Relaxed structures: Fm-3m Al(110) on Cmc21 Ca3Ti2O7(100)

8 cells of Al(110) on 3 of Ca3Ti2O7(100), with [001] along [011]; the film is strained by +2.2% and −3.7% in the plane and +1.3% along its normal. The learned potential PET-MAD placed the film on the substrate, for up to three pairs of terminations. DFT then relaxed up to 6 Å on each side of the interface, with the rest of the substrate held and the rest of the film rigid, and the same atoms of each slab alone.

The interface (Al72Ca36O84Ti24), relaxed in r2SCAN+rVV10:
216
Lattice="5.3996 5.4357 0 -10.7991 5.4357 0 0 0 44.8" pbc="T T F"
O -3.701 2.784 7.063
O 1.698 2.784 7.063
O -7.094 5.501 7.063
O -1.694 5.501 7.063
O 3.705 5.501 7.063
O -3.701 8.219 7.063
Ca -1.449 3.181 7.275
Ca -9.342 5.895 7.274
Ca -3.943 5.895 7.274
Ca 1.457 5.895 7.274
Ca -6.848 8.617 7.275
Ca -1.449 8.617 7.275
O -0.248 1.801 8.686
O -5.148 4.52 8.687
O 0.252 4.52 8.687
O -5.648 7.237 8.686
O -0.248 7.237 8.686
O -5.148 9.956 8.687
Ti -4.05 2.978 8.917
Ti 1.35 2.978 8.917
Ti -6.745 5.697 8.919
Ti -1.346 5.697 8.919
Ti 4.054 5.697 8.919
Ti -4.05 8.413 8.917
O -7.853 4.013 9.221
O -2.453 4.013 9.221
O 2.946 4.013 9.221
O -8.344 6.73 9.22
O -2.944 6.73 9.22
O 2.455 6.73 9.22
Ca -1.36 2.73 10.882
O -4.431 3.008 10.867
O 0.969 3.008 10.867
Ca -9.436 5.445 10.882
Ca -4.036 5.445 10.882
Ca 1.363 5.445 10.882
O -6.367 5.726 10.867
O -0.968 5.726 10.867
O 4.432 5.726 10.867
Ca -6.759 8.165 10.882
Ca -1.359 8.165 10.882
O -4.431 8.444 10.867
O -7.89 4.061 12.491
O -2.491 4.061 12.491
O 2.909 4.061 12.491
O -8.308 6.779 12.491
O -2.909 6.779 12.491
O 2.491 6.779 12.491
Ti -4.052 2.946 12.786
Ti 1.348 2.946 12.786
Ti -6.748 5.663 12.786
Ti -1.348 5.663 12.786
Ti 4.052 5.664 12.786
Ti -4.052 8.381 12.786
O -0.211 1.768 13.024
O -5.189 4.486 13.024
O 0.211 4.486 13.024
O -5.61 7.203 13.024
O -0.211 7.203 13.024
O -5.189 9.921 13.024
Ca -1.393 3.125 14.498
Ca -9.406 5.843 14.498
Ca -4.006 5.843 14.498
Ca 1.393 5.843 14.498
Ca -6.793 8.561 14.498
Ca -1.393 8.561 14.498
O -3.713 2.821 14.692
O 1.687 2.821 14.692
O -7.086 5.539 14.692
O -1.687 5.539 14.692
O 3.713 5.539 14.692
O -3.713 8.257 14.692
O -1.013 2.821 16.725
O -9.786 5.539 16.725
O -4.387 5.539 16.725
O 1.013 5.539 16.725
O -6.413 8.257 16.725
O -1.013 8.257 16.725
Ca -4.093 3.125 16.919
Ca 1.306 3.125 16.919
Ca -6.706 5.843 16.919
Ca -1.306 5.843 16.919
Ca 4.093 5.843 16.919
Ca -4.093 8.561 16.919
O -2.911 1.768 18.393
O -7.888 4.486 18.393
O -2.489 4.486 18.393
O 2.911 4.486 18.393
O -8.31 7.203 18.393
O -2.911 7.203 18.393
Ti -1.352 2.946 18.631
Ti -9.447 5.663 18.631
Ti -4.048 5.663 18.631
Ti 1.352 5.663 18.631
Ti -6.751 8.381 18.631
Ti -1.352 8.381 18.631
O -0.209 1.343 18.926
O -5.191 4.061 18.926
O 0.209 4.061 18.926
O -5.609 6.779 18.926
O -0.209 6.779 18.926
O -5.191 9.497 18.926
Ca 1.286 2.72 20.548
Ca -6.711 5.418 20.539
Ca 4.036 5.441 20.516
O -9.062 5.754 20.524
Ca -4.041 8.138 20.535
O -7.158 8.435 20.531
Ca -4.101 2.768 20.554
O -1.759 3.033 20.637
Ca -1.265 5.473 20.591
O -3.621 5.691 20.616
O 1.655 5.795 20.621
O -1.644 8.336 20.6
O -0.206 1.34 22.174
O -5.576 6.81 22.164
O -5.195 9.499 22.192
O -5.185 4.085 22.285
O 0.167 4.099 22.299
Ti -9.437 5.615 22.359
Ti -6.76 8.332 22.364
Ti -1.384 2.891 22.504
O -7.93 4.471 22.528
Ti -4.013 5.643 22.493
Ti 1.416 5.625 22.513
Ti -1.387 8.356 22.51
O 2.935 4.467 22.586
O -0.16 6.822 22.572
O -8.267 7.154 22.655
O -2.861 7.171 22.784
O -2.876 1.729 22.895
O -2.536 4.426 22.96
Ca 1.405 2.96 24.119
Ca 4.154 5.679 24.101
Ca -6.818 5.772 24.07
Ca -4.138 8.49 24.125
Ca -4.196 3.145 24.247
Ca -1.141 5.59 24.329
O -9.653 5.529 24.394
O -6.522 8.356 24.395
O -0.836 2.638 24.493
O 1.303 5.251 24.536
O -4.54 5.805 24.469
O -1.294 8.75 24.503
Al -9.457 5.631 26.19
Al -6.699 8.388 26.19
Al -0.798 2.446 26.288
Al 1.817 5.142 26.279
Al -4.545 6.115 26.251
Al -1.746 8.908 26.256
Al -2.671 4.284 26.82
Al 0.055 7.045 26.883
Al 1.705 2.61 27.516
Al 4.368 5.342 27.516
Al -7.048 5.983 27.512
Al -4.302 8.668 27.504
Al -2.941 1.869 27.901
Al -5.063 4.016 27.939
Al -0.277 4.604 27.924
Al -2.376 6.72 27.86
Al -9.416 5.647 29.082
Al -6.711 8.381 29.083
Al -0.56 2.193 29.235
Al 2.133 4.91 29.229
Al -4.755 6.416 29.226
Al -2.068 9.114 29.221
Al -2.664 4.303 29.419
Al 0.034 7.022 29.445
Al 1.767 2.565 30.642
Al 4.463 5.281 30.645
Al -7.09 6.032 30.635
Al -4.389 8.756 30.648
Al -2.955 1.884 30.712
Al -5.067 4.007 30.718
Al -0.26 4.599 30.715
Al -2.371 6.718 30.705
Al -0.638 2.263 32.163
Al -2.663 4.301 32.163
Al 2.061 4.981 32.163
Al -9.413 5.66 32.163
Al -4.688 6.34 32.163
Al 0.036 7.019 32.163
Al -6.713 8.378 32.163
Al -1.988 9.057 32.163
Al -3 1.919 33.608
Al 1.725 2.599 33.608
Al -5.025 3.958 33.608
Al -0.3 4.637 33.608
Al 4.424 5.317 33.608
Al -7.05 5.996 33.608
Al -2.325 6.675 33.608
Al -4.35 8.714 33.608
Al -0.634 2.259 35.005
Al -2.658 4.297 35.005
Al 2.066 4.976 35.005
Al -9.408 5.656 35.005
Al -4.683 6.335 35.005
Al 0.041 7.015 35.005
Al -6.708 8.374 35.005
Al -1.984 9.053 35.005
Al -2.996 1.916 36.474
Al 1.729 2.596 36.474
Al -5.021 3.954 36.474
Al -0.296 4.634 36.474
Al 4.429 5.313 36.474
Al -7.046 5.993 36.474
Al -2.321 6.672 36.474
Al -4.346 8.711 36.474
Al -0.631 2.255 37.828
Al -2.655 4.293 37.828
Al 2.069 4.973 37.828
Al -9.405 5.652 37.828
Al -4.68 6.332 37.828
Al 0.044 7.011 37.828
Al -6.705 8.37 37.828
Al -1.981 9.05 37.828

The strained slab of Fm-3m Al(110) alone (Al72), relaxed in r2SCAN+rVV10:
72
Lattice="5.3996 5.4357 0 -10.7991 5.4357 0 0 0 25.6" pbc="T T F"
Al -0.628 2.263 7.14
Al -2.653 4.302 7.141
Al 2.069 4.976 7.139
Al -9.404 5.659 7.14
Al -4.68 6.338 7.141
Al 0.043 7.016 7.141
Al -6.705 8.375 7.141
Al -1.979 9.055 7.14
Al -2.994 1.922 8.492
Al 1.731 2.602 8.5
Al -5.018 3.961 8.496
Al -0.295 4.641 8.499
Al 4.431 5.32 8.494
Al -7.043 6 8.498
Al -2.319 6.679 8.498
Al -4.345 8.718 8.495
Al -0.633 2.264 9.96
Al -2.658 4.303 9.96
Al 2.069 4.985 9.96
Al -9.407 5.661 9.96
Al -4.681 6.342 9.961
Al 0.044 7.021 9.961
Al -6.705 8.381 9.961
Al -1.982 9.06 9.96
Al -2.996 1.928 11.361
Al 1.728 2.608 11.361
Al -5.021 3.967 11.362
Al -0.295 4.646 11.36
Al 4.429 5.325 11.361
Al -7.045 6.005 11.361
Al -2.32 6.683 11.361
Al -4.346 8.722 11.361
Al -0.635 2.271 12.796
Al -2.66 4.309 12.796
Al 2.065 4.989 12.796
Al -9.409 5.668 12.796
Al -4.685 6.348 12.796
Al 0.04 7.027 12.796
Al -6.71 8.386 12.796
Al -1.985 9.065 12.796
Al -2.997 1.927 14.241
Al 1.728 2.607 14.241
Al -5.021 3.966 14.241
Al -0.297 4.645 14.241
Al 4.428 5.324 14.241
Al -7.046 6.004 14.241
Al -2.322 6.683 14.241
Al -4.347 8.722 14.241
Al -0.63 2.267 15.639
Al -2.655 4.305 15.639
Al 2.07 4.984 15.639
Al -9.405 5.664 15.639
Al -4.68 6.343 15.639
Al 0.045 7.023 15.639
Al -6.705 8.382 15.639
Al -1.98 9.061 15.639
Al -2.993 1.924 17.107
Al 1.732 2.603 17.107
Al -5.017 3.962 17.107
Al -0.293 4.642 17.107
Al 4.432 5.321 17.107
Al -7.042 6.001 17.107
Al -2.318 6.68 17.107
Al -4.342 8.719 17.107
Al -0.627 2.263 18.461
Al -2.652 4.301 18.461
Al 2.072 4.981 18.461
Al -9.402 5.66 18.461
Al -4.677 6.34 18.461
Al 0.048 7.019 18.461
Al -6.702 8.378 18.461
Al -1.977 9.058 18.461
